Relaxed structures: Pa-3 SrN2O6(111) on P63/mmc MoTe2(0001)

1 cell of SrN2O6(111) on 9 of MoTe2(0001), with [01-1] along [11-20]; the film is strained by −2.1% and −2.1% in the plane and +3.4% along its normal. The learned potential PET-MAD placed the film on the substrate, for up to three pairs of terminations. DFT then relaxed up to 6 Å on each side of the interface, with the rest of the substrate held and the rest of the film rigid, and the same atoms of each slab alone.

The strained slab of Pa-3 SrN2O6(111) alone (40 N, 120 O and 20 Sr atoms), relaxed in r2SCAN+rVV10:
180
Lattice="10.6375 0 0 -5.3187 9.2123 0 0 0 35.84" pbc="T T F"
O 4.735 0.846 6.714
O 5.583 2.858 6.66
O 8.692 3.361 6.656
O 0.215 3.636 6.714
O 6.713 5.791 6.656
O 5.399 7.526 6.707
N 5.321 1.809 7.253
N -0.91 3.654 7.258
N 5.939 6.541 7.252
O 2.728 6.381 8.323
O 0.557 6.505 8.335
N 1.677 7.064 8.317
O 1.747 8.313 8.325
O 5.65 1.696 8.488
O -0.972 3.987 8.496
O 5.671 6.311 8.486
Sr 6.997 3.997 8.648
N 1.678 0.929 8.693
O 0.559 1.489 8.689
O 2.725 1.614 8.706
O -3.568 8.893 8.701
Sr 1.567 4.032 8.872
Sr 4.363 8.489 8.863
Sr -0.894 8.685 8.874
O 8.358 1.55 9.167
O 4.199 4.043 9.174
O -2.205 6.401 9.165
N 8.674 1.822 10.346
N -2.596 6.532 10.344
N 4.28 3.631 10.351
O 8.243 2.857 10.889
O 5.393 3.485 10.89
O 7.361 5.64 10.887
O 9.434 1.043 10.985
O 3.228 3.357 10.989
O -2.302 7.576 10.987
O 4.649 0.825 11.102
O 0.283 3.53 11.095
O 5.434 7.627 11.087
O 1.257 5.463 11.188
O 3.272 7.498 11.177
O 0.508 8.219 11.189
N 4.39 7.422 11.74
N 5.335 0.011 11.756
N 0.634 4.531 11.754
O 5.526 0.198 12.977
O 0.365 4.599 12.973
O 4.461 7.15 12.959
O 0.679 0.182 13.116
O 2.814 0.41 13.102
N 1.681 0.92 13.092
O 1.549 2.157 13.096
Sr -0.978 2.445 13.294
Sr 4.336 2.45 13.287
Sr -3.637 7.054 13.285
Sr 1.683 7.054 13.288
O 7.131 2.748 13.46
N 6.999 3.986 13.482
O 5.86 4.49 13.474
O -2.631 4.716 13.468
O 8.307 0.287 13.603
O 3.159 4.7 13.606
O -1.097 6.957 13.603
N 8.124 0.281 14.853
N 3.233 4.875 14.859
N -0.993 6.808 14.858
O 2.432 5.646 15.441
O 0.077 7.111 15.441
O 2.525 8.431 15.435
O 8.209 1.32 15.526
O 4.095 4.278 15.523
O -1.942 6.364 15.527
O 5.3 1.613 15.638
O -0.727 3.7 15.639
O 5.786 6.653 15.633
O 3.287 0.864 15.725
O 0.93 2.334 15.725
O -4.471 8.752 15.738
N 4.353 1.169 16.299
N 0.143 3.107 16.306
N 5.867 7.694 16.307
O 4.461 1.008 17.545
O 0.207 3.269 17.564
O 5.684 7.67 17.559
O 5.998 3.253 17.702
O 8.133 3.481 17.689
N 7 3.991 17.678
O 6.868 5.228 17.683
Sr 1.683 0.912 17.875
Sr 7.001 0.913 17.871
Sr -0.983 5.521 17.873
Sr 4.341 5.516 17.88
O 1.813 5.819 18.047
N 1.68 7.057 18.068
O 0.541 7.56 18.06
O 2.687 7.787 18.055
O 9.541 0.815 18.189
O 2.989 3.358 18.189
O -2.159 7.771 18.192
N 9.645 0.666 19.444
N 2.805 3.351 19.44
N -2.086 7.946 19.446
O 0.077 0.97 20.028
O 2.525 2.29 20.021
O -2.886 8.717 20.027
O 8.695 0.222 20.114
O 2.891 4.391 20.112
O -1.224 7.349 20.109
O 5.786 0.512 20.219
O -0.019 4.684 20.224
O 4.592 6.771 20.225
O 6.166 2.61 20.324
O -2.032 3.935 20.312
O 6.249 5.405 20.311
N 5.867 1.552 20.893
N -0.966 4.24 20.886
N 5.462 6.178 20.893
O 5.684 1.528 22.146
O -0.857 4.079 22.131
O 5.526 6.34 22.15
O 0.679 6.323 22.289
O 2.814 6.552 22.275
N 1.681 7.062 22.265
O 1.549 8.299 22.269
Sr 1.682 3.983 22.458
Sr 7.002 3.983 22.461
Sr -0.978 8.586 22.467
Sr 4.336 8.591 22.46
O 0.541 1.419 22.647
O 2.687 1.646 22.641
O -3.506 8.89 22.633
N 1.68 0.915 22.655
O 8.478 1.629 22.779
O 4.222 3.886 22.776
O -2.33 6.429 22.776
N 8.674 1.825 23.993
N 4.292 3.613 23.995
N -2.603 6.507 23.988
O 7.405 5.586 24.548
O 8.184 2.826 24.56
O 3.247 3.42 24.645
O 5.405 3.535 24.558
O -2.25 7.516 24.632
O 9.36 1.012 24.655
O 4.579 0.767 24.825
O 0.374 3.498 24.823
O 5.425 7.713 24.829
O 1.336 5.432 24.946
O 3.265 7.569 24.922
O 0.446 8.171 24.927
N 0.671 4.533 25.481
N 4.373 7.443 25.468
N 0.005 9.193 25.479
O 4.457 7.044 26.647
O 5.616 0.239 26.659
O 0.281 4.649 26.666
Sr -1.047 2.372 26.869
Sr 4.304 2.541 26.864
Sr -3.539 7.033 26.863
O 1.605 2.156 27.147
O 0.636 0.221 27.194
O 2.795 0.347 27.168
N 1.679 0.907 27.178
Sr 1.684 7.052 27.225
O 8.347 0.185 27.312
O 6.899 2.738 27.345
O -2.516 4.523 27.337
O 3.023 4.7 27.32
O -1.027 7.062 27.312
N 6.997 3.985 27.352
O 5.965 4.684 27.359
N 8.453 0.243 28.587
N 2.994 4.563 28.595
N -1.127 7.125 28.588
O 9.019 1.232 29.093
O 3.547 3.562 29.09
O -2.268 7.129 29.092
O 2.426 5.421 29.265
O -0.097 7.181 29.256
O 2.67 8.538 29.259
